Relaxed crystal structures

La2MgNiO5 (P-6m2), relaxed in r2SCAN+U:
{"group": "P-6m2", "cell": {"a": 3.902, "c": 11.241}, "sites": [["La", "2g", 0, 0, 0.2294], ["Mg", "1c", "1/3", "2/3", 0], ["Ni", "1f", "2/3", "1/3", 0.5], ["O", "1a", 0, 0, 0], ["O", "2h", "1/3", "2/3", 0.1738], ["O", "2i", "2/3", "1/3", 0.3479]]}

La2MgNiO5 (Pnma), relaxed in r2SCAN+U:
{"group": "Pnma", "cell": {"a": 5.446, "b": 15.726, "c": 5.703}, "sites": [["La", "8d", 0.4926, 0.1081, 0.0209], ["Ni", "4a", 0, 0, 0], ["Mg", "4c", 0.9529, 0.25, 0.9349], ["O", "8d", 0.2509, 0.9866, 0.249], ["O", "8d", 0.0225, 0.1392, 0.0701], ["O", "4c", 0.5887, 0.25, 0.8879]]}

La2MgNiO5 (I4/mmm), relaxed in r2SCAN+U:
{"group": "I4/mmm", "cell": {"a": 3.975, "c": 117.479}, "sites": [["Mg", "2a", 0, 0, 0], ["Mg", "2b", 0, 0, 0.5], ["O", "4c", 0, 0.5, 0], ["Mg", "8g", 0, 0.5, 0.0188], ["O", "4e", 0, 0, 0.0195], ["O", "4e", 0.5, 0.5, 0.0179], ["Mg", "4e", 0, 0, 0.0364], ["O", "8g", 0, 0.5, 0.0397], ["La", "4e", 0.5, 0.5, 0.0505], ["Ni", "4e", 0, 0, 0.0684], ["O", "8g", 0, 0.5, 0.0668], ["La", "4e", 0.5, 0.5, 0.0806], ["O", "4e", 0, 0, 0.0854], ["O", "4e", 0.5, 0.5, 0.1004], ["La", "4e", 0, 0, 0.1049], ["Ni", "4e", 0.5, 0.5, 0.1191], ["O", "8g", 0, 0.5, 0.1191], ["La", "4e", 0, 0, 0.1334], ["O", "4e", 0.5, 0.5, 0.1378], ["O", "4e", 0, 0, 0.1528], ["La", "4e", 0.5, 0.5, 0.1572], ["Ni", "4e", 0, 0, 0.1715], ["O", "8g", 0, 0.5, 0.1715], ["La", "4e", 0.5, 0.5, 0.1857], ["O", "4e", 0, 0, 0.1901], ["O", "4e", 0.5, 0.5, 0.2052], ["La", "4e", 0, 0, 0.2096], ["Ni", "4e", 0.5, 0.5, 0.2238], ["O", "8g", 0, 0.5, 0.2238], ["La", "4e", 0, 0, 0.2381], ["O", "4e", 0.5, 0.5, 0.2425]]}

La2MgNiO5 (P21/m), relaxed in r2SCAN+U:
{"group": "P2_1/m", "cell": {"a": 6.726, "b": 4.103, "c": 35.327, "beta": 84.61}, "sites": [["Ni", "2e", 0.8449, 0.25, 0.0087], ["O", "2e", 0.8437, 0.75, 0.0098], ["Ni", "2e", 0.5342, 0.75, 0.0286], ["O", "2e", 0.5366, 0.25, 0.028], ["Ni", "2e", 0.2296, 0.25, 0.0468], ["O", "2e", 0.2244, 0.75, 0.0475], ["Ni", "2e", 0.9192, 0.75, 0.0652], ["O", "2e", 0.9152, 0.25, 0.0646], ["Mg", "2e", 0.6008, 0.25, 0.0849], ["O", "2e", 0.6096, 0.75, 0.0857], ["Mg", "2e", 0.3042, 0.75, 0.109], ["O", "2e", 0.2967, 0.25, 0.1026], ["Mg", "2e", 1.0008, 0.25, 0.1169], ["O", "2e", 0.9983, 0.75, 0.1266], ["Mg", "2e", 0.6901, 0.75, 0.1395], ["O", "2e", 0.7188, 0.25, 0.1407], ["O", "2e", 0.392, 0.75, 0.1646], ["La", "2e", 0.5053, 0.25, 0.1984], ["La", "2e", 0.0469, 0.75, 0.1993], ["O", "2e", 0.7014, 0.75, 0.2125], ["O", "2e", 0.1567, 0.25, 0.2186], ["O", "2e", 0.495, 0.25, 0.268], ["O", "2e", 1.0009, 0.75, 0.2705], ["La", "2e", 0.65, 0.75, 0.2845], ["La", "2e", 0.1443, 0.25, 0.2885], ["O", "2e", 0.315, 0.75, 0.329], ["O", "2e", 0.805, 0.25, 0.3284], ["La", "2e", 0.472, 0.25, 0.3705], ["La", "2e", 0.9692, 0.75, 0.3711], ["O", "2e", 0.6208, 0.75, 0.3894], ["O", "2e", 0.1183, 0.25, 0.3883], ["O", "2e", 0.439, 0.25, 0.4398], ["O", "2e", 0.9405, 0.75, 0.4397], ["La", "2e", 0.5881, 0.75, 0.4578], ["La", "2e", 0.0887, 0.25, 0.4577], ["O", "2e", 0.2492, 0.75, 0.5]]}

La2MgNiO5 (C2/c), relaxed in r2SCAN+U:
{"group": "C2/c", "cell": {"a": 7.821, "b": 7.802, "c": 7.524, "beta": 93.41}, "sites": [["La", "8f", 0.2511, 0.2379, 0.2513], ["Mg", "4a", 0, 0, 0], ["Ni", "4b", 0, 0.5, 0], ["O", "4e", 0, 0.0528, 0.25], ["O", "8f", 0.267, -0.0317, 0.0203], ["O", "8f", 1.0276, 0.2675, 0.956]]}

La2MgNiO5 (P21/m), relaxed in r2SCAN+U:
{"group": "P2_1/m", "cell": {"a": 6.768, "b": 4.12, "c": 17.677, "beta": 93.66}, "sites": [["Ni", "2e", 0.8474, 0.25, 0.0231], ["O", "2e", 0.8591, 0.75, 0.0219], ["Ni", "2e", 0.5641, 0.75, 0.0651], ["O", "2e", 0.5567, 0.25, 0.0515], ["Mg", "2e", 0.2739, 0.25, 0.0808], ["O", "2e", 0.2732, 0.75, 0.1004], ["Mg", "2e", 0.9764, 0.75, 0.1276], ["O", "2e", 0.0102, 0.25, 0.1296], ["O", "2e", 0.6994, 0.75, 0.1767], ["La", "2e", 0.8377, 0.25, 0.2428], ["La", "2e", 0.3818, 0.75, 0.2437], ["O", "2e", 0.0484, 0.75, 0.2696], ["O", "2e", 0.5056, 0.25, 0.2822], ["O", "2e", 0.8831, 0.25, 0.3798], ["O", "2e", 0.396, 0.75, 0.3872], ["La", "2e", 0.054, 0.75, 0.4138], ["La", "2e", 0.5531, 0.25, 0.4206], ["O", "2e", 0.762, 0.75, 0.5016]]}
